Relaxed structures from a DFT study of these cases:
- an O vacancy with added N near the interface of amorphous HfO2 on amorphous InGaZn4O7
- an O vacancy near the interface of amorphous HfO2 on amorphous InGaZn4O7

They can include metastable forms and reference structures, such as a clean host or a free molecule. Learned potentials proposed many of the starting structures, and made any amorphous part.

A periodic cell (Ga11Hf40In11NO156Zn44, charge +1), relaxed in r2SCAN:
263
Lattice="11 0 0 0 11 0 0 0 26.5684" pbc="T T T"
O 4.394 8.592 0.115
O 2.939 6.467 0.645
O 10.946 7.122 0.564
In 1.49 2.539 0.823
O 9.706 9.497 0.907
O 6.744 8.957 0.954
Zn 0.125 10.809 1.046
Zn 7.328 7.107 1.126
O 6.162 5.547 1.322
Zn 5.903 1.786 1.449
Zn 2.853 8.364 1.429
O 1.866 9.976 1.353
O 1.282 4.489 1.457
O 5.178 10.971 1.523
In 7.972 10.502 1.61
O 10.857 1.592 2.007
Zn 4.412 6.026 1.971
Zn 3.315 0.058 2.106
Zn 10.155 7.929 2.192
O 7.797 1.449 2.29
O 2.63 1.859 2.444
Zn 5.503 9.149 2.547
O 5.405 3.233 2.598
O 8.889 4.139 2.661
Zn 6.918 4.369 2.704
Ga 9.293 2.375 2.756
O 8.406 7.263 2.789
O 4.196 7.805 2.87
Zn 1.458 5.187 3.203
O 3.444 5.408 3.585
O 0.099 6.526 3.648
O 7.022 9.969 3.599
Zn 0.975 1.838 3.691
In 3.72 3.212 3.733
O 10.226 9.189 3.933
O 3.969 10.587 3.977
In 9.033 5.716 4.117
Zn 5.758 0.229 4.423
O 1.698 3.521 4.41
O 9.931 1.893 4.501
Zn 8.182 8.696 4.455
O 7.082 4.884 4.623
Ga 3.566 7.032 4.615
O 2.163 8.385 4.553
Zn 10.101 10.963 4.719
Ga 0.386 7.971 4.776
O 5.013 2.062 5.034
O 1.252 0.318 5.074
Ga 2.721 10.054 5.152
Zn 6.358 3.362 5.473
O 8.25 7.211 5.669
O 5.022 7.398 5.698
Zn 1.019 4.692 5.876
O 10.023 4.971 5.857
Zn 9.537 3.073 6.096
O 2.355 6.107 6.139
Zn 6.497 6.159 6.076
O 8.857 10.435 6.118
O 5.969 10.85 6.428
Ga 1.168 1.367 6.627
O 0.083 7.964 6.59
Zn 4.659 1.341 6.785
O 7.745 2.436 6.753
Zn 5.282 8.966 6.821
O 0.44 3.011 6.904
O 5.333 4.502 6.852
O 3.257 9.525 6.877
Ga 7.647 0.523 6.967
In 9.435 6.591 7.316
Zn 10.162 9.6 7.344
O 2.836 1.161 7.389
Zn 3.699 5.348 7.374
Zn 1.989 7.726 7.51
O 0.09 0.323 7.706
O 7.583 5.577 7.97
In 6.563 3.706 8.423
O 6.229 8.374 8.446
O 5.205 2.074 8.523
Ga 2.667 10.51 8.479
O 3.473 6.904 8.628
Zn 0.604 3.911 8.687
O 10.644 5.589 8.711
O 9.327 8.44 8.726
O 7.658 0.3 8.796
O 2.56 4.181 8.869
O 1.468 9.142 8.861
Zn 3.297 2.415 9.218
Ga 0.253 0.973 9.435
Zn 5.737 0.587 9.615
In 6.708 6.535 9.609
Zn 4.5 8.344 9.629
O 4.2 10.302 9.612
O 2.056 0.849 9.832
O 10.635 2.632 9.797
In 7.656 9.384 9.856
O 5.325 4.974 10.042
In 10.871 8.985 10.221
In 3.24 5.62 10.328
O 7.36 3.16 10.417
Ga 10.27 5.96 10.446
O 10.101 10.953 10.389
Zn 8.278 1.393 10.457
O 8.426 6.148 10.869
O 0.517 7.181 10.981
O 6.22 8.076 10.982
O 4.061 2.198 11.073
O 6.854 0.06 11.151
O 3.678 7.484 11.319
Zn 5.567 3.455 11.369
In 3.397 0.055 11.549
O 8.993 8.945 11.505
Zn 8.442 4.301 11.623
O 10.469 4.595 11.696
Zn 10.763 2.654 11.752
O 1.609 9.955 11.975
O 2.473 4.822 12.142
Zn 2.001 8.059 12.074
O 9.096 1.626 12.327
Zn 9.524 10.673 12.283
Zn 2.755 2.85 12.383
Zn 8.255 7.467 12.482
Ga 5.056 7.973 12.581
O 1.063 1.948 12.942
N 4.79 9.881 12.859
Zn 0.656 5.421 13.022
Zn 6.485 10.832 13.031
O 5.219 4.093 13.218
O 3.654 1.12 13.509
O 8.217 4.138 13.547
O 6.584 7.179 13.473
O 1.31 7.162 13.64
Zn 1.162 10.876 13.69
Zn 3.586 5.272 13.829
O 6.577 1.664 13.858
Ga 8.31 2.316 13.907
Zn 6.561 5.238 13.922
O 9.453 6.69 13.876
O 10.294 10.022 13.926
O 4.093 7.218 14.061
Zn 10.665 8.123 14.223
O 7.378 9.645 14.311
O 2.968 3.34 14.379
O 10.979 4.269 14.597
Zn 4.131 10.555 14.641
Hf 4.855 2.439 14.685
O 2.421 9.712 14.853
Hf 1.164 2.687 14.975
O 9.401 1.572 15.216
Hf 9.314 5.248 15.295
Hf 2.497 7.623 15.306
O 1.073 0.783 15.509
Hf 6.756 7.91 15.523
Hf 8.9 10.405 15.455
O 7.321 5.914 15.619
O 2.752 5.693 15.74
O 4.755 0.861 16.028
O 0.59 8.004 16.016
O 5.03 3.883 16.096
O 8.176 3.764 16.202
O 8.544 8.385 16.215
O 7.579 0.498 16.564
O 5.718 9.216 16.707
O 1.833 3.187 16.832
O 10.322 10.021 16.789
Hf 1.401 10.209 16.835
O 5.476 6.659 16.978
O 9.841 6.001 17.07
O 2.939 8.66 17.068
Hf 8.743 2.131 17.254
Hf 3.296 4.601 17.298
Hf 6.605 4.77 17.375
Hf 10.246 7.946 17.547
Hf 5.842 0.12 17.618
O 1.926 0.635 18.077
O 10.261 3.509 18.059
Hf 4.48 7.912 18.128
O 7.244 2.893 18.339
O 10.129 1.041 18.352
Hf 0.888 2.247 18.532
O 3.043 6.263 18.513
O 4.926 4.321 18.563
O 0.664 9.148 18.591
O 7.715 5.853 18.735
O 4.772 9.878 18.902
O 7.44 0.282 19.025
O 8.868 8.634 18.963
O 5.08 1.51 19.181
O 2.313 3.817 19.199
Hf 9.591 5.107 19.189
O 0.188 6.653 19.219
Hf 9.271 10.617 19.601
O 5.628 7.437 19.823
Hf 4.204 3.25 20.123
Hf 1.798 5.658 20.172
Hf 7.199 2.013 20.327
Hf 7.671 7.661 20.292
O 8.651 3.623 20.391
O 0.628 1.994 20.529
Hf 1.128 8.863 20.459
Hf 4.39 10.978 20.529
O 2.427 10.368 20.627
O 10.928 4.644 20.783
O 2.657 7.542 20.828
O 8.948 1.127 20.88
O 8.947 6.365 20.984
O 10.839 10.35 21.013
O 5.904 3.419 21.139
O 3.375 1.682 21.192
O 3.524 4.926 21.27
O 8.313 9.521 21.282
O 6.154 0.539 21.442
Hf 10.007 2.744 21.592
Hf 4.705 7.35 21.678
O 4.743 9.428 21.841
Hf 1.611 0.792 21.897
O 10.963 7.929 22.04
O 6.723 7.958 22.166
O 1.377 5.839 22.379
Hf 10.181 5.898 22.53
O 5.768 5.865 22.634
O 7.853 2.539 22.706
Hf 6.619 10.017 22.685
O 1.662 3.076 22.88
Hf 9.942 9.851 22.873
O 10.825 1.113 22.979
Hf 6.521 4.053 23.019
O 1.498 9.708 23.006
O 10.282 3.922 23.241
Hf 2.862 4.526 23.186
O 3.625 7.338 23.395
Hf 1.585 7.662 23.422
O 8.271 5.457 23.517
O 4.601 3.447 23.64
O 8.302 10.859 23.557
O 2.443 0.899 23.8
O 8.885 8.223 23.762
Hf 7.114 7.082 24.109
O 5.726 0.603 24.25
Hf 0.475 2.446 24.523
O 10.98 6.727 24.494
O 6.099 8.905 24.497
Hf 7.747 1.461 24.658
O 2.457 5.665 24.833
O 10.739 9.728 24.811
Hf 4.077 1.837 24.872
Zn 9.104 4.119 24.938
O 7.152 3.534 25.015
Hf 1.828 10.399 25.045
O 9.517 2.089 25.164
O 5.613 6.091 25.252
O 2.131 8.384 25.262
O 2.377 2.939 25.5
Hf 3.915 7.128 25.469
O 10.966 4.11 25.749
Hf 9.859 8.106 25.659
O 3.666 0.013 25.814
O 8.173 7.049 25.932
O 0.824 0.908 26.052
Hf 5.562 10.161 26.072
O 7.293 0.348 26.319
Zn 5.893 4.387 26.295
O 5.073 2.603 26.422
Hf 1.082 5.661 26.389

A periodic cell (Ga11Hf40In11NO156Zn44, charge +2, net moment 1 μB), relaxed in r2SCAN:
263
Lattice="11 0 0 0 11 0 0 0 26.5684" pbc="T T T"
O 4.428 8.621 0.079
O 2.979 6.472 0.625
O 10.961 7.14 0.567
In 1.461 2.581 0.826
O 6.787 8.992 0.907
O 9.716 9.517 0.899
Zn 0.12 10.839 1.03
Zn 7.328 7.13 1.112
O 1.895 10.016 1.225
O 6.169 5.571 1.313
Zn 2.874 8.393 1.356
O 5.189 0.005 1.499
Zn 5.885 1.831 1.453
O 1.299 4.529 1.48
In 7.982 10.542 1.592
Zn 3.321 0.099 2.05
O 10.826 1.616 2.001
Zn 4.401 5.987 1.953
Zn 10.141 7.931 2.189
O 7.764 1.474 2.305
O 2.6 1.877 2.448
Zn 5.531 9.182 2.471
O 5.338 3.292 2.578
O 8.855 4.151 2.685
Zn 6.885 4.386 2.707
Ga 9.266 2.391 2.764
O 8.392 7.279 2.797
O 4.239 7.827 2.805
Zn 1.44 5.197 3.243
O 3.419 5.46 3.629
O 7.02 9.982 3.582
Zn 0.952 1.857 3.674
In 3.688 3.227 3.746
O 0.061 6.497 3.671
O 10.237 9.174 3.922
O 3.949 10.575 3.92
In 8.989 5.726 4.132
Zn 5.733 0.234 4.374
Zn 8.161 8.688 4.439
O 9.914 1.886 4.502
O 1.678 3.526 4.455
Ga 3.654 7.131 4.501
O 2.159 8.341 4.527
O 7.029 4.901 4.637
Zn 10.084 10.95 4.685
Ga 0.374 7.942 4.776
O 1.235 0.311 5.024
O 4.99 2.056 5.023
Ga 2.695 10.044 5.083
Zn 6.309 3.375 5.472
O 8.198 7.216 5.691
O 4.991 7.402 5.732
Zn 0.949 4.671 5.933
O 9.956 4.954 5.879
Zn 9.477 3.06 6.082
Zn 6.462 6.148 6.111
O 8.831 10.428 6.082
O 2.23 6.048 6.372
O 5.946 10.84 6.398
Ga 1.137 1.369 6.564
O 0.023 7.926 6.574
O 7.691 2.441 6.737
Zn 4.644 1.327 6.771
Zn 5.302 8.992 6.785
O 3.243 9.522 6.799
Ga 7.625 0.527 6.92
O 0.361 2.967 6.935
O 5.282 4.5 6.892
O 2.803 1.175 7.339
In 9.377 6.557 7.333
Zn 10.105 9.544 7.292
Zn 3.638 5.296 7.454
O 0.129 0.221 7.632
Zn 1.881 7.593 7.58
O 7.518 5.582 8.04
Ga 2.564 10.466 8.307
In 6.523 3.689 8.441
O 5.169 2.035 8.537
O 6.278 8.362 8.474
O 7.662 0.306 8.736
Zn 0.547 3.863 8.717
O 10.588 5.546 8.739
O 9.355 8.394 8.726
O 2.508 4.133 8.924
O 3.453 6.885 8.866
O 1.477 9.05 8.86
Zn 3.266 2.368 9.169
Ga 0.09 0.911 9.338
Zn 4.512 8.378 9.496
O 4.11 10.281 9.472
Zn 5.705 0.527 9.607
O 1.911 0.812 9.709
In 6.626 6.521 9.703
O 10.535 2.563 9.795
In 7.724 9.394 9.781
O 5.281 4.911 10.091
In 10.899 8.892 10.261
O 10.035 10.832 10.339
Zn 8.226 1.369 10.443
O 7.29 3.11 10.44
In 3.208 5.495 10.439
Ga 10.193 5.872 10.474
O 8.343 6.111 10.923
O 5.829 8.108 11.022
O 3.962 2.079 11.085
O 0.472 7.058 11.066
O 6.874 10.965 11.073
In 3.038 10.942 11.242
Zn 5.503 3.34 11.379
O 8.904 8.834 11.493
Zn 8.343 4.241 11.667
O 10.352 4.496 11.716
Zn 10.72 2.564 11.761
O 1.448 9.72 11.898
O 2.211 4.605 12.119
O 3.623 6.836 12.122
Zn 1.975 7.891 12.158
Zn 9.44 10.577 12.245
O 9.063 1.538 12.323
Zn 2.625 2.708 12.293
Zn 8.318 7.37 12.583
Ga 5.113 7.752 12.709
N 4.494 10.706 12.765
O 1.038 1.71 12.906
Zn 6.462 10.753 12.946
Zn 0.482 5.425 13.069
O 5.147 4.002 13.198
O 6.588 6.929 13.469
O 8.193 4.055 13.596
Zn 3.477 5.063 13.596
Zn 1.065 10.761 13.725
O 3.953 0.462 13.754
O 1.349 7.099 13.794
O 6.563 1.596 13.858
Ga 8.308 2.23 13.925
O 9.561 6.603 13.901
O 10.218 9.924 13.89
Zn 6.506 5.008 14.072
O 7.253 9.545 14.223
O 3.028 2.915 14.276
Zn 10.706 8.083 14.384
O 4.519 8.24 14.472
O 10.961 4.189 14.612
Hf 4.906 2.294 14.792
O 2.207 9.682 14.94
Hf 1.167 2.612 14.961
O 9.369 1.482 15.229
Hf 9.304 5.168 15.356
O 3.132 5.699 15.402
Hf 2.515 7.645 15.414
Zn 4.165 10.113 15.404
Hf 8.775 10.311 15.396
Hf 6.573 7.832 15.512
O 0.981 0.801 15.589
O 7.317 5.866 15.664
O 5.165 3.834 16.039
O 8.206 3.685 16.248
O 0.663 7.831 16.197
O 8.428 8.338 16.174
O 4.739 0.891 16.25
O 7.537 0.457 16.527
O 10.279 9.899 16.623
O 1.901 3.276 16.731
O 5.666 9.259 16.745
Hf 1.309 10.259 16.906
O 5.446 6.685 16.993
O 9.818 5.975 17.109
O 2.963 8.826 17.135
Hf 3.404 4.639 17.163
Hf 8.75 2.022 17.318
Hf 6.681 4.737 17.439
Hf 10.127 7.966 17.537
Hf 5.914 0.162 17.75
O 2.019 0.679 18.065
O 10.283 3.473 18.093
Hf 4.487 7.939 18.197
O 10.265 0.971 18.259
O 3 6.296 18.251
O 7.315 2.962 18.417
Hf 0.972 2.289 18.489
O 4.931 4.318 18.498
O 0.396 9.336 18.678
O 7.742 5.874 18.771
O 8.761 8.712 18.916
O 7.636 0.459 18.97
O 4.902 9.871 18.998
O 2.38 3.849 19.12
O 5.139 1.518 19.219
Hf 9.632 5.111 19.202
O 0.24 6.761 19.226
Hf 9.428 10.624 19.619
O 5.661 7.415 19.82
Hf 4.235 3.252 20.103
Hf 1.849 5.68 20.085
Hf 7.703 7.683 20.296
Hf 7.299 2.066 20.425
Hf 1.151 8.835 20.435
O 0.754 1.994 20.482
O 8.733 3.693 20.467
O 2.788 7.569 20.585
O 2.471 10.342 20.596
Hf 4.431 10.992 20.58
O 0.048 4.658 20.711
O 9.096 1.187 20.857
O 9.046 6.425 20.948
O 5.929 3.488 21.105
O 10.948 10.388 21.074
O 3.424 1.69 21.224
O 3.542 4.955 21.195
O 8.414 9.552 21.284
O 6.245 0.523 21.409
Hf 10.181 2.786 21.553
Hf 4.735 7.41 21.678
Hf 1.661 0.751 21.904
O 4.768 9.47 21.899
O 0.013 8.006 22.058
O 6.765 8.002 22.142
O 1.424 5.947 22.313
Hf 10.219 5.938 22.527
O 5.763 5.918 22.621
O 7.775 2.522 22.664
Hf 6.672 10.047 22.712
O 10.879 1.172 22.94
O 1.694 3.178 22.873
Hf 9.96 9.896 22.881
Hf 6.543 4.104 23.008
O 1.649 9.739 23.048
Hf 2.904 4.62 23.135
O 10.318 3.978 23.204
O 3.606 7.358 23.362
O 8.292 5.504 23.457
Hf 1.577 7.715 23.486
O 4.62 3.502 23.623
O 8.34 10.906 23.561
O 2.39 0.988 23.844
O 8.899 8.271 23.769
Hf 7.149 7.106 24.105
O 5.757 0.612 24.221
Hf 0.544 2.463 24.506
O 10.971 6.736 24.49
O 6.127 8.918 24.485
Hf 7.766 1.523 24.646
O 2.456 5.705 24.81
O 10.796 9.722 24.791
Hf 4.093 1.901 24.865
Zn 9.161 4.152 24.92
O 7.209 3.596 24.986
O 9.562 2.115 25.092
Hf 1.878 10.429 25.107
O 5.639 6.111 25.229
O 2.143 8.39 25.318
Hf 3.947 7.147 25.448
O 2.419 2.971 25.546
Hf 9.868 8.133 25.669
O 3.714 0.059 25.788
O 0.009 4.121 25.751
O 8.2 7.045 25.921
Hf 5.604 10.202 26.044
O 0.829 0.941 26.058
O 7.327 0.392 26.299
Zn 5.939 4.415 26.281
O 5.133 2.626 26.385
Hf 1.108 5.682 26.395

A periodic cell (Ga11Hf40In11NO156Zn44, charge +2, net moment 1 μB), relaxed in r2SCAN:
263
Lattice="11 0 0 0 11 0 0 0 26.5684" pbc="T T T"
O 4.407 8.628 0.129
O 10.96 7.124 0.543
O 2.971 6.484 0.646
In 1.476 2.527 0.852
O 6.791 8.992 0.91
O 9.731 9.505 0.867
Zn 0.172 10.793 1.046
Zn 7.33 7.126 1.099
O 6.178 5.562 1.309
Zn 5.904 1.821 1.433
Zn 2.869 8.382 1.413
O 5.18 0.003 1.516
O 1.306 4.492 1.489
O 1.872 9.976 1.503
In 8.006 10.541 1.563
O 10.858 1.585 2.015
Zn 4.422 6.01 1.953
Zn 3.338 0.079 2.145
Zn 10.179 7.932 2.164
O 7.795 1.464 2.3
O 2.627 1.87 2.487
Zn 5.549 9.186 2.484
O 5.394 3.261 2.6
O 8.897 4.145 2.664
Zn 6.924 4.383 2.686
Ga 9.298 2.381 2.751
O 8.429 7.263 2.772
O 4.274 7.82 2.847
Zn 1.478 5.193 3.237
O 3.455 5.452 3.631
O 7.063 9.985 3.585
Zn 0.978 1.855 3.707
In 3.728 3.225 3.749
O 0.109 6.52 3.652
O 10.248 9.186 3.92
O 4.017 10.575 3.999
In 9.05 5.713 4.11
Zn 5.805 0.265 4.38
Zn 8.192 8.641 4.36
O 9.945 1.9 4.496
O 1.717 3.53 4.463
Ga 3.676 7.113 4.535
O 7.089 4.904 4.618
O 2.2 8.351 4.572
Zn 10.115 10.961 4.683
Ga 0.406 7.968 4.761
O 5.036 2.059 5.044
O 1.268 0.321 5.084
Ga 2.73 10.053 5.131
Zn 6.345 3.391 5.451
O 8.264 7.226 5.669
O 5.046 7.413 5.737
Zn 1.014 4.67 5.933
O 10.03 4.971 5.865
Zn 9.535 3.079 6.076
Zn 6.53 6.158 6.086
O 8.973 10.527 6.184
O 2.31 6.051 6.344
O 6.039 10.861 6.422
Ga 1.191 1.377 6.629
O 0.087 7.952 6.571
O 7.749 2.47 6.747
Zn 5.362 9.042 6.681
Zn 4.684 1.323 6.79
O 3.29 9.554 6.849
O 5.355 4.531 6.881
Ga 7.702 0.57 6.966
O 0.392 2.971 6.951
In 9.464 6.582 7.311
Zn 10.218 9.582 7.343
O 2.859 1.225 7.406
Zn 3.684 5.253 7.458
Zn 1.94 7.598 7.548
O 0.355 0.171 7.784
O 7.633 5.548 7.974
In 6.617 3.677 8.396
Ga 2.576 10.512 8.393
O 5.244 2.075 8.522
O 6.382 8.305 8.453
Zn 0.606 3.889 8.733
O 7.728 0.352 8.793
O 10.658 5.589 8.759
O 3.519 6.841 8.841
O 9.441 8.418 8.751
O 2.582 4.12 8.915
O 1.611 8.981 8.915
Zn 3.317 2.335 9.216
Zn 4.468 8.44 9.201
O 4.208 10.341 9.401
Ga 0.261 0.912 9.499
Zn 5.753 0.583 9.618
In 6.69 6.501 9.577
O 10.647 2.571 9.813
In 7.788 9.447 9.761
O 2.063 0.76 9.885
O 5.346 4.97 10.098
In 0.016 8.915 10.276
O 7.343 3.185 10.423
In 3.265 5.48 10.447
O 10.153 10.805 10.413
Zn 8.204 1.433 10.522
Ga 10.196 5.939 10.477
O 5.689 8.526 10.848
O 8.325 6.184 10.9
O 6.854 0.064 11.15
O 4.087 2.053 11.089
O 0.455 7.107 11.151
Zn 5.563 3.367 11.375
O 8.802 8.874 11.512
In 3.444 10.86 11.452
Zn 8.34 4.326 11.685
O 10.337 4.558 11.71
Zn 10.734 2.636 11.776
N 5.011 9.162 11.841
O 2.202 4.523 12.048
O 1.703 9.727 11.96
Zn 2.634 2.61 12.232
O 3.642 6.716 12.213
Zn 9.369 10.605 12.245
O 9.096 1.587 12.325
Zn 2.013 7.864 12.252
Zn 8.252 7.421 12.624
O 1.01 1.716 12.894
Zn 6.263 10.829 13.015
Zn 0.505 5.411 13.079
Ga 4.923 7.727 13.051
O 5.146 3.966 13.188
O 4.305 0.356 13.393
O 6.509 6.931 13.469
O 8.193 4.105 13.597
Zn 3.441 4.974 13.567
Zn 1.044 10.722 13.665
O 6.646 1.643 13.887
Ga 8.361 2.284 13.939
O 9.508 6.636 13.912
O 1.35 7.048 13.856
O 10.183 9.908 13.856
Zn 6.471 4.991 14.092
O 3.002 2.838 14.233
O 7.117 9.566 14.282
Zn 10.718 8.077 14.38
O 10.932 4.185 14.603
Hf 4.891 2.203 14.706
O 4.448 8.216 14.776
Hf 1.131 2.572 14.927
O 2.138 9.574 14.933
Zn 3.989 10.234 14.999
O 9.411 1.493 15.228
Hf 9.295 5.194 15.361
O 3.102 5.622 15.362
Hf 8.737 10.31 15.367
O 1.033 0.741 15.519
Hf 2.481 7.559 15.584
Hf 6.555 7.821 15.612
O 7.291 5.862 15.671
O 5.134 3.73 16.011
O 4.717 0.73 16.122
O 8.447 8.332 16.14
O 8.199 3.691 16.225
O 0.606 7.82 16.229
O 7.52 0.464 16.509
O 10.249 9.926 16.598
O 1.856 3.235 16.708
Hf 1.291 10.249 16.902
O 5.382 6.605 17.011
O 5.833 9.128 16.995
Hf 3.378 4.572 17.113
O 9.79 5.989 17.138
O 2.901 8.822 17.223
Hf 8.722 2.024 17.287
Hf 6.631 4.712 17.42
Hf 10.07 7.994 17.533
Hf 5.87 0.098 17.716
O 1.958 0.693 18.051
O 10.253 3.489 18.083
O 2.904 6.257 18.125
Hf 4.468 7.94 18.222
O 10.211 0.991 18.264
O 7.274 2.928 18.387
Hf 0.923 2.301 18.494
O 4.886 4.288 18.481
O 0.3 9.387 18.681
O 7.688 5.833 18.759
O 8.7 8.704 18.91
O 7.572 0.4 18.964
O 4.79 9.885 19.004
O 2.338 3.832 19.114
O 5.106 1.503 19.207
Hf 9.573 5.103 19.197
O 0.25 6.835 19.274
Hf 9.392 10.611 19.593
O 5.645 7.414 19.83
Hf 1.831 5.682 20.037
Hf 4.197 3.242 20.089
Hf 7.665 7.696 20.312
Hf 7.242 2.029 20.38
O 8.677 3.671 20.432
Hf 1.102 8.796 20.395
O 0.685 2.008 20.494
O 2.802 7.569 20.483
O 2.416 10.327 20.554
Hf 4.375 10.993 20.575
O 10.997 4.672 20.71
O 9.036 1.155 20.848
O 9.009 6.421 20.93
O 5.894 3.457 21.099
O 10.91 10.372 21.066
O 3.352 1.692 21.19
O 3.534 4.985 21.151
O 8.375 9.535 21.282
O 6.194 0.52 21.417
Hf 10.089 2.763 21.559
Hf 4.694 7.413 21.669
Hf 1.606 0.725 21.856
O 4.71 9.469 21.908
O 10.967 8.018 22.058
O 6.714 8.008 22.159
O 1.411 5.988 22.278
Hf 10.221 5.917 22.479
O 5.721 5.906 22.619
O 7.796 2.529 22.653
Hf 6.598 10.057 22.737
Hf 9.889 9.889 22.85
O 10.86 1.18 22.938
O 1.721 3.281 22.952
Hf 6.536 4.099 22.98
O 1.68 9.736 23.002
Hf 2.946 4.707 23.122
O 10.296 3.97 23.194
O 3.551 7.307 23.341
O 8.264 5.509 23.427
Hf 1.524 7.729 23.488
O 4.615 3.51 23.627
O 8.291 10.908 23.557
O 2.375 1.021 23.79
O 8.834 8.29 23.782
Hf 7.112 7.095 24.1
O 5.726 0.601 24.223
Hf 0.546 2.486 24.497
O 10.94 6.726 24.466
O 6.047 8.899 24.505
Hf 7.756 1.533 24.646
O 10.805 9.67 24.722
O 2.443 5.709 24.841
Hf 4.068 1.914 24.858
Zn 9.144 4.162 24.902
O 7.193 3.602 24.967
Hf 1.861 10.45 25.007
O 9.55 2.114 25.088
O 5.6 6.121 25.238
O 2.155 8.431 25.301
Hf 3.919 7.179 25.459
O 2.402 2.937 25.595
Hf 9.849 8.113 25.644
O 10.987 4.12 25.744
O 3.671 0.053 25.777
O 8.188 7.014 25.909
O 0.823 0.893 26.048
Hf 5.566 10.205 26.059
O 7.294 0.403 26.302
Zn 5.918 4.419 26.262
O 5.126 2.622 26.379
Hf 1.103 5.648 26.413
